Relaxed crystal structures

Li2Cd5O5 (C2/m), relaxed in r2SCAN:
{"group": "C2/m", "cell": {"a": 11.113, "b": 3.244, "c": 8.905, "beta": 92.13}, "sites": [["Li", "4i", 0.4918, 0, 0.2713], ["Cd", "2a", 0, 0, 0], ["Cd", "4i", 0.1465, 0, 0.4734], ["Cd", "4i", 0.267, 0, 0.8439], ["O", "2d", 0, 0.5, 0.5], ["O", "4i", 0.0979, 0, 0.2242], ["O", "4i", 0.3667, 0, 0.0986]]}

Li2Cd5O5 (Amm2), relaxed in r2SCAN:
{"group": "Amm2", "cell": {"a": 3.343, "b": 3.492, "c": 30.782}, "sites": [["Li", "2a", 0, 0, 0], ["Li", "2b", 0.5, 0, 0.4822], ["Cd", "2a", 0, 0, 0.1604], ["Cd", "2a", 0, 0, 0.7334], ["Cd", "2a", 0, 0, 0.9114], ["Cd", "2b", 0.5, 0, 0.3228], ["Cd", "2b", 0.5, 0, 0.5709], ["O", "2a", 0, 0, 0.3683], ["O", "2a", 0, 0, 0.5235], ["O", "2b", 0.5, 0, 0.1142], ["O", "2b", 0.5, 0, 0.7796], ["O", "2b", 0.5, 0, 0.9591]]}

Ba5Bi3O (I4/mcm), relaxed in r2SCAN:
{"group": "I4/mcm", "cell": {"a": 9.371, "c": 16.094}, "sites": [["Ba", "4c", 0, 0, 0], ["Ba", "16l", 0.1495, 0.6495, 0.1536], ["Bi", "4a", 0, 0, 0.25], ["Bi", "8h", 0.3617, 0.8617, 0], ["O", "4b", 0, 0.5, 0.25]]}

Ba5Bi3O (Fmmm), relaxed in r2SCAN:
{"group": "Fmmm", "cell": {"a": 12.838, "b": 13.807, "c": 15.979}, "sites": [["Ba", "8e", 0.25, 0.25, 0], ["Ba", "16m", 0, 0.1492, 0.161], ["Ba", "16n", 0.3516, 0, 0.1453], ["Bi", "8f", 0.25, 0.25, 0.25], ["Bi", "8g", 0.1212, 0, 0], ["Bi", "8h", 0, 0.3461, 0], ["O", "8i", 0, 0, 0.2554]]}
